Relaxed structures from a DFT study of interstitial Ni at the P core of the 30° Shockley partial in GaP (F-43m)

They can include metastable forms and reference structures, such as a clean host or a free molecule. Learned potentials proposed many of the starting structures, and made any amorphous part.

The defect in the dipole's cell (Ga288NiP288, charge -2), relaxed in r2SCAN:
577
Lattice="20.6184 -18.908 0.9328 19.5518 18.908 -0.8187 0 0 15.4207" pbc="T T T"
P 12.018 9.051 -0.346
Ga 27.624 9.86 -0.279
P 16.529 5.896 -0.178
Ga 25.442 6.686 -0.199
P 18.741 9.036 -0.158
P 25.415 9.043 -0.202
Ga 14.259 9.828 -0.226
Ga 20.969 9.824 -0.152
P 14.287 12.194 -0.199
Ga 16.581 3.535 -0.114
Ga 23.286 3.537 -0.094
P 23.225 5.895 -0.147
Ga 18.76 6.676 -0.146
P 20.978 12.183 -0.117
Ga 16.53 12.973 -0.126
Ga 23.202 12.981 -0.148
P 23.24 15.334 -0.072
Ga 14.526 0.391 0.042
Ga 21.179 0.388 0.041
P 16.593 15.333 -0.042
Ga 18.838 16.135 -0.016
P 12.332 -0.411 0.098
Ga 25.827 -2.745 0.227
Ga 8.653 -0.216 0.243
Ga 12.441 -2.766 0.259
Ga 10.284 -5.941 0.432
P 10.258 -3.6 0.409
P 30.425 -3.448 0.386
Ga 30.407 -5.836 0.478
P 8.064 -6.708 0.568
Ga 5.894 -2.71 0.696
P 6.065 -0.348 0.737
Ga 32.694 -2.701 0.825
Ga 3.874 0.411 0.906
P 39.633 -0.406 1.067
Ga 37.437 0.396 1.122
P 32.865 -0.355 1.228
P 4.089 2.773 1.156
Ga 6.376 3.535 1.183
P 6.39 5.908 1.326
Ga 33.166 3.604 1.439
P 33.203 5.953 1.472
Ga 8.64 6.658 1.49
P 10.962 2.703 1.621
P 30.952 2.889 1.606
Ga 28.76 6.741 1.606
P 28.743 9.086 1.626
Ga 10.893 9.86 1.556
Ga 13.19 3.524 1.729
P 13.156 5.892 1.656
P 26.561 5.909 1.72
Ga 15.392 6.675 1.735
P 15.385 9.04 1.715
Ga 24.301 9.822 1.735
P 17.72 2.749 1.835
P 24.406 2.751 1.836
Ga 19.942 3.532 1.845
Ga 26.615 3.547 1.773
P 19.883 5.891 1.789
Ga 22.107 6.676 1.781
P 22.08 9.033 1.772
Ga 17.62 9.823 1.767
P 17.639 12.185 1.803
P 24.294 12.175 1.768
Ga 19.873 12.976 1.82
P 28.886 -0.389 1.878
Ga 24.535 0.392 1.933
P 19.926 15.336 1.903
Ga 22.16 16.143 1.878
P 15.63 -0.397 2.003
P 22.325 -0.401 1.968
Ga 17.842 0.392 1.972
P 18.013 -16.142 2.121
Ga 20.242 -15.349 2.09
P 20.234 -3.543 2.1
Ga 15.76 -2.754 2.117
Ga 22.457 -2.759 2.105
Ga 11.309 0.4 2.068
P 20.302 -12.985 2.165
Ga 15.867 -12.181 2.218
Ga 22.537 -12.202 2.176
P 15.871 -9.825 2.238
P 22.553 -9.836 2.203
Ga 24.791 -9.055 2.247
Ga 18.092 -9.044 2.199
P 18.069 -6.685 2.179
P 24.779 -6.689 2.219
Ga 13.604 -5.905 2.246
Ga 20.292 -5.902 2.168
P 13.553 -3.548 2.191
P 26.973 -3.535 2.196
Ga 29.205 -2.708 2.236
Ga 30.938 0.631 2.237
Ga 27.015 -5.898 2.287
P 29.281 -9.863 2.391
Ga 11.413 -9.046 2.35
P 11.39 -6.692 2.362
P 31.533 -6.665 2.441
Ga 9.172 -2.894 2.394
P 9.191 -0.544 2.416
Ga 6.955 -5.942 2.519
P 6.954 -3.599 2.584
Ga 33.785 -5.91 2.651
P 33.838 -3.547 2.735
Ga 36.105 -2.777 2.826
P 2.764 -0.398 2.843
Ga 7.032 0.402 2.826
Ga 0.56 0.398 2.908
P 36.332 -0.418 3.03
Ga 34.142 0.361 3.126
P 7.454 2.735 3.175
P 34.249 2.752 3.323
Ga 32.097 6.731 3.414
Ga 9.747 3.427 3.481
Ga 29.886 3.702 3.544
P 9.764 5.829 3.459
P 29.858 6.025 3.534
P 12.011 9.041 3.511
Ga 12 6.656 3.558
Ga 14.253 9.825 3.631
Ga 27.634 9.84 3.577
P 14.353 2.739 3.698
P 27.727 2.761 3.693
Ga 16.583 3.531 3.745
P 16.527 5.891 3.679
P 23.229 5.894 3.706
Ga 18.758 6.674 3.71
Ga 25.447 6.687 3.654
P 18.74 9.034 3.697
P 25.417 9.042 3.652
Ga 20.968 9.822 3.704
P 14.277 12.195 3.658
P 20.976 12.181 3.739
Ga 16.521 12.972 3.732
Ga 23.202 12.972 3.714
Ga 27.802 0.378 3.821
P 21.074 2.746 3.781
Ga 23.288 3.535 3.758
P 16.576 15.334 3.823
P 23.239 15.331 3.79
Ga 18.819 16.134 3.842
P 18.998 -0.399 3.894
P 25.607 -0.402 3.898
Ga 14.523 0.388 3.941
Ga 21.205 0.389 3.882
P 21.341 -16.139 4.012
Ga 23.59 -15.35 4.015
P 16.898 -3.547 4.039
Ga 19.11 -2.757 4.015
Ga 16.907 -15.351 4.064
P 16.966 -12.985 4.129
P 23.646 -12.983 4.108
Ga 19.19 -12.199 4.098
P 19.204 -9.835 4.123
Ga 21.433 -9.052 4.125
P 21.414 -6.689 4.104
Ga 16.952 -5.904 4.105
Ga 23.645 -5.909 4.131
P 23.59 -3.548 4.055
Ga 12.451 -2.776 4.132
Ga 25.818 -2.754 4.089
P 12.315 -0.419 4.06
Ga 25.892 -12.203 4.171
P 12.543 -9.834 4.247
P 25.916 -9.831 4.192
Ga 14.759 -9.046 4.173
P 14.736 -6.693 4.156
P 28.171 -6.666 4.242
P 30.438 -3.444 4.236
Ga 28.16 -9.048 4.291
Ga 10.28 -5.931 4.322
Ga 30.411 -5.833 4.331
P 8.066 -6.721 4.428
P 10.252 -3.569 4.354
Ga 5.915 -2.792 4.564
Ga 32.728 -2.733 4.667
Ga 31.004 0.628 4.718
P 6.055 -0.428 4.776
Ga 3.86 0.4 4.803
P 39.586 -0.404 4.927
Ga 37.385 0.397 4.998
P 4.072 2.766 5.02
P 33.05 -0.411 5.071
Ga 6.335 3.543 5.092
P 6.384 5.91 5.183
Ga 33.186 3.608 5.269
P 33.21 5.954 5.32
Ga 8.639 6.655 5.35
P 30.987 2.873 5.421
Ga 10.89 9.858 5.411
P 10.935 2.664 5.501
P 13.145 5.869 5.514
Ga 28.756 6.739 5.488
P 28.744 9.08 5.493
Ga 13.184 3.495 5.591
Ga 26.606 3.547 5.609
P 19.887 5.891 5.643
P 26.556 5.908 5.576
Ga 15.385 6.664 5.59
Ga 22.11 6.674 5.634
P 15.379 9.031 5.568
P 22.079 9.031 5.627
Ga 17.616 9.815 5.622
Ga 24.301 9.814 5.592
P 24.291 12.166 5.629
P 29.061 -0.339 5.725
P 17.733 2.749 5.687
P 24.399 2.75 5.692
Ga 19.952 3.534 5.699
P 17.635 12.177 5.655
Ga 19.867 12.97 5.675
Ga 22.144 16.136 5.737
P 15.707 -0.409 5.835
P 22.306 -0.404 5.833
Ga 17.898 0.393 5.812
Ga 24.506 0.39 5.81
P 19.915 15.33 5.753
Ga 20.231 -15.347 5.948
P 17.999 -16.141 5.98
P 20.295 -12.982 6.021
Ga 22.531 -12.197 6.034
P 18.07 -6.687 6.035
Ga 20.292 -5.904 6.023
P 13.592 -3.577 6.034
P 20.234 -3.545 5.956
P 26.994 -3.517 6.049
Ga 15.79 -2.767 5.965
Ga 22.454 -2.761 5.962
Ga 11.17 0.35 6.024
Ga 15.872 -12.181 6.069
P 15.873 -9.826 6.092
P 22.552 -9.831 6.059
Ga 18.093 -9.045 6.054
Ga 24.79 -9.048 6.108
P 24.785 -6.681 6.076
Ga 13.626 -5.931 6.094
Ga 27.024 -5.885 6.142
Ga 29.232 -2.676 6.085
P 29.278 -9.866 6.246
Ga 11.428 -9.094 6.191
P 11.424 -6.756 6.19
P 31.528 -6.666 6.298
Ga 6.957 -5.968 6.382
Ga 9.16 -2.891 6.368
Ga 33.778 -5.909 6.515
P 6.95 -3.627 6.469
P 33.822 -3.545 6.612
Ga 36.084 -2.765 6.692
P 2.715 -0.403 6.693
Ga 0.529 0.403 6.747
Ga 7.064 0.404 6.754
P 36.257 -0.4 6.918
Ga 34.051 0.423 7.043
P 7.452 2.737 7.041
P 9.155 -0.603 7.061
P 34.233 2.788 7.189
P 9.762 5.839 7.318
Ga 32.097 6.709 7.271
Ga 9.752 3.448 7.354
Ga 29.892 3.592 7.38
P 29.875 5.948 7.382
Ga 12.002 6.658 7.415
P 12.011 9.041 7.365
Ga 27.625 9.835 7.435
P 14.373 2.738 7.549
P 27.707 2.774 7.54
P 16.532 5.895 7.532
Ga 25.442 6.678 7.512
P 25.414 9.033 7.51
Ga 14.254 9.82 7.485
P 14.281 12.188 7.511
Ga 27.876 0.422 7.617
P 21.075 2.746 7.64
Ga 16.596 3.537 7.595
Ga 23.289 3.535 7.616
P 23.225 5.892 7.564
Ga 18.762 6.676 7.564
P 18.739 9.034 7.553
Ga 20.967 9.82 7.56
P 20.969 12.177 7.595
Ga 16.523 12.969 7.584
Ga 23.193 12.966 7.571
P 23.212 15.32 7.646
P 25.663 -0.391 7.727
Ga 14.627 0.391 7.75
Ga 21.199 0.388 7.749
P 16.581 15.329 7.668
Ga 18.821 16.133 7.697
P 12.474 -0.451 7.824
P 18.997 -0.4 7.763
P 21.332 -16.137 7.867
Ga 16.903 -15.344 7.926
Ga 23.579 -15.346 7.887
P 16.904 -3.551 7.9
P 23.595 -3.541 7.91
Ga 19.114 -2.758 7.874
Ga 25.826 -2.745 7.937
P 16.961 -12.98 7.988
P 23.641 -12.981 7.964
Ga 19.187 -12.195 7.957
Ga 25.889 -12.212 8.041
P 19.203 -9.832 7.981
P 25.914 -9.838 8.049
Ga 14.757 -9.059 8.031
Ga 21.432 -9.048 7.983
P 14.74 -6.704 8.017
P 21.416 -6.686 7.96
Ga 16.954 -5.909 7.964
Ga 23.647 -5.902 7.986
Ga 12.495 -2.816 7.97
P 12.542 -9.852 8.109
Ga 28.158 -9.052 8.149
P 28.167 -6.67 8.098
Ga 10.321 -6.064 8.148
P 10.351 -3.753 8.15
P 30.424 -3.447 8.097
Ga 30.406 -5.836 8.189
P 8.073 -6.737 8.286
Ga 5.871 -2.784 8.42
Ga 32.692 -2.7 8.536
P 5.909 -0.419 8.598
Ga 3.757 0.412 8.665
P 39.596 -0.407 8.776
Ga 37.41 0.398 8.829
P 32.866 -0.354 8.938
P 4.06 2.767 8.883
Ga 6.343 3.518 8.983
P 6.383 5.893 9.048
Ga 33.165 3.603 9.153
P 33.202 5.951 9.189
Ga 8.637 6.652 9.217
P 10.984 2.688 9.337
P 30.951 2.888 9.318
Ga 28.759 6.73 9.318
P 28.747 9.072 9.339
Ga 10.89 9.857 9.268
P 9.2 -0.61 9.353
Ga 13.208 3.52 9.44
P 13.159 5.888 9.367
P 26.559 5.903 9.432
Ga 15.395 6.675 9.446
P 15.383 9.039 9.425
Ga 24.304 9.823 9.446
P 17.731 2.75 9.544
P 24.406 2.749 9.548
Ga 26.614 3.542 9.485
P 19.887 5.893 9.499
Ga 22.11 6.678 9.491
P 22.082 9.035 9.483
Ga 17.619 9.821 9.478
P 17.633 12.181 9.513
P 24.3 12.175 9.479
Ga 19.865 12.971 9.533
P 28.885 -0.389 9.591
Ga 24.536 0.391 9.647
Ga 19.95 3.535 9.555
P 19.908 15.329 9.613
Ga 22.135 16.136 9.6
P 15.699 -0.405 9.705
P 22.326 -0.401 9.685
Ga 11.305 0.354 9.68
Ga 17.89 0.394 9.681
P 18.002 -16.14 9.833
Ga 20.23 -15.344 9.809
P 20.236 -3.543 9.816
Ga 15.794 -2.764 9.823
Ga 22.458 -2.758 9.819
P 20.294 -12.981 9.878
Ga 15.866 -12.183 9.932
Ga 22.53 -12.198 9.896
P 22.549 -9.833 9.915
Ga 18.091 -9.045 9.913
P 18.07 -6.686 9.895
P 24.777 -6.688 9.931
Ga 20.292 -5.902 9.881
P 13.6 -3.58 9.898
P 26.971 -3.534 9.907
Ga 29.203 -2.708 9.948
P 15.87 -9.827 9.954
Ga 24.787 -9.053 9.965
Ga 13.627 -5.934 9.953
Ga 27.013 -5.897 9.999
Ga 9.199 -2.902 10.008
Ga 30.939 0.63 9.95
P 29.277 -9.868 10.102
Ga 11.432 -9.105 10.06
P 11.432 -6.772 10.068
P 31.53 -6.668 10.151
Ga 6.965 -5.939 10.23
P 6.974 -3.597 10.299
Ga 33.782 -5.912 10.361
P 33.834 -3.549 10.445
Ga 36.101 -2.777 10.539
Ga 7.181 0.33 10.482
P 2.676 -0.409 10.565
Ga 0.503 0.404 10.621
P 36.327 -0.418 10.746
Ga 34.139 0.362 10.841
P 7.506 2.68 10.886
P 34.246 2.753 11.038
Ga 32.098 6.728 11.137
Ga 9.777 3.428 11.204
P 9.772 5.83 11.169
P 29.859 6.024 11.249
P 12.013 9.044 11.22
Ga 29.886 3.701 11.257
Ga 12.004 6.661 11.269
Ga 14.254 9.828 11.341
Ga 27.632 9.843 11.285
P 14.363 2.745 11.406
P 27.727 2.761 11.406
P 16.532 5.895 11.388
P 23.229 5.894 11.418
Ga 18.762 6.677 11.42
Ga 25.446 6.688 11.365
P 18.742 9.036 11.407
P 25.418 9.042 11.363
Ga 20.97 9.825 11.414
P 14.277 12.196 11.369
P 20.98 12.183 11.447
Ga 16.521 12.973 11.445
Ga 23.205 12.986 11.422
Ga 27.801 0.378 11.535
P 21.074 2.747 11.494
Ga 16.588 3.535 11.451
Ga 23.287 3.535 11.47
P 16.575 15.334 11.535
P 23.253 15.339 11.489
P 12.36 -0.429 11.646
P 18.998 -0.398 11.623
P 25.606 -0.402 11.613
Ga 14.543 0.39 11.593
Ga 21.205 0.39 11.602
Ga 18.817 16.134 11.558
P 21.33 -16.137 11.725
Ga 19.111 -2.756 11.733
Ga 16.902 -15.349 11.779
Ga 23.584 -15.35 11.76
P 16.963 -12.984 11.844
P 23.643 -12.982 11.822
Ga 19.187 -12.197 11.815
P 19.201 -9.833 11.838
Ga 21.43 -9.05 11.84
P 21.413 -6.688 11.818
Ga 16.952 -5.902 11.823
Ga 23.644 -5.907 11.844
P 16.9 -3.545 11.763
P 23.588 -3.547 11.769
Ga 12.463 -2.786 11.804
Ga 25.817 -2.753 11.802
Ga 25.895 -12.215 11.907
P 25.916 -9.838 11.902
Ga 14.758 -9.046 11.893
P 14.738 -6.692 11.882
P 10.288 -3.63 11.944
P 30.438 -3.444 11.947
P 12.545 -9.838 11.981
Ga 28.158 -9.05 12.005
P 28.17 -6.667 11.951
Ga 10.295 -5.968 11.977
Ga 30.411 -5.834 12.042
P 8.071 -6.72 12.135
Ga 5.916 -2.702 12.262
Ga 32.728 -2.733 12.379
Ga 31.006 0.627 12.432
P 6.099 -0.365 12.474
Ga 3.906 0.381 12.451
P 39.577 -0.406 12.655
Ga 37.381 0.396 12.719
P 4.094 2.748 12.724
P 33.052 -0.412 12.787
Ga 6.394 3.446 12.854
P 6.396 5.863 12.89
Ga 33.185 3.61 12.987
P 33.21 5.957 13.043
P 30.987 2.873 13.135
Ga 8.633 6.65 13.062
Ga 10.89 9.859 13.121
P 10.965 2.688 13.203
P 13.158 5.888 13.222
Ga 28.755 6.749 13.2
P 28.742 9.09 13.205
Ga 13.184 3.518 13.296
Ga 26.606 3.551 13.321
P 26.556 5.912 13.288
Ga 15.392 6.675 13.299
Ga 22.109 6.678 13.345
P 15.386 9.04 13.278
P 22.082 9.035 13.337
Ga 17.622 9.822 13.332
Ga 24.303 9.826 13.3
P 24.3 12.177 13.332
P 9.041 -0.541 13.393
P 29.062 -0.339 13.436
P 17.725 2.75 13.4
P 24.399 2.751 13.404
Ga 19.946 3.533 13.411
P 19.886 5.892 13.354
P 17.642 12.182 13.365
Ga 19.875 12.976 13.383
Ga 22.164 16.146 13.438
P 15.653 -0.397 13.548
Ga 11.178 0.33 13.534
Ga 17.859 0.393 13.529
Ga 24.503 0.392 13.525
P 19.93 15.334 13.461
P 22.302 -0.403 13.552
P 17.997 -16.142 13.692
Ga 20.229 -15.348 13.664
P 20.296 -12.983 13.734
Ga 22.532 -12.197 13.749
Ga 20.289 -5.902 13.738
P 13.562 -3.55 13.75
P 20.23 -3.543 13.675
Ga 15.766 -2.754 13.677
Ga 22.452 -2.76 13.677
Ga 15.871 -12.178 13.786
P 15.871 -9.822 13.812
P 22.553 -9.831 13.77
Ga 18.092 -9.042 13.77
Ga 24.792 -9.049 13.817
P 18.067 -6.683 13.753
P 24.786 -6.681 13.785
Ga 13.608 -5.907 13.807
P 26.995 -3.517 13.759
Ga 29.233 -2.676 13.796
Ga 11.417 -9.057 13.913
P 11.4 -6.71 13.911
Ga 27.025 -5.885 13.852
Ga 9.177 -2.818 13.87
P 29.28 -9.868 13.953
P 31.529 -6.665 14.008
Ga 6.958 -5.918 14.082
Ga 33.78 -5.908 14.226
P 6.966 -3.586 14.152
P 33.825 -3.544 14.324
Ni 7.08 0.428 14.297
Ga 36.088 -2.765 14.405
P 2.764 -0.397 14.38
Ga 0.572 0.398 14.454
P 36.263 -0.402 14.64
Ga 34.057 0.421 14.759
P 7.481 2.605 14.762
P 34.236 2.786 14.902
Ga 9.687 3.453 15.021
P 9.775 5.85 15.021
Ga 32.091 6.731 14.987
Ga 29.892 3.598 15.091
P 29.874 5.956 15.093
Ga 12.004 6.669 15.12
Ga 27.877 0.424 15.327
P 14.356 2.746 15.259
P 27.709 2.777 15.25
P 25.665 -0.39 15.437
P 21.07 2.746 15.351
P 18.968 -0.398 15.478
P 21.346 -16.14 15.572
Ga 23.599 -15.356 15.58
Ga 16.905 -15.346 15.639
P 16.882 -3.54 15.615
P 23.597 -3.541 15.62
Ga 19.097 -2.755 15.587
P 16.965 -12.981 15.7
P 23.651 -12.986 15.669
Ga 19.19 -12.197 15.669
Ga 25.903 -12.217 15.73
P 19.205 -9.833 15.692
Ga 14.749 -9.041 15.745
Ga 21.434 -9.049 15.693
P 14.723 -6.684 15.733
P 21.418 -6.686 15.671
Ga 16.941 -5.899 15.677
Ga 23.649 -5.903 15.696
P 12.53 -9.823 15.829
P 25.918 -9.84 15.753
P 28.169 -6.67 15.807
Ga 28.16 -9.053 15.855
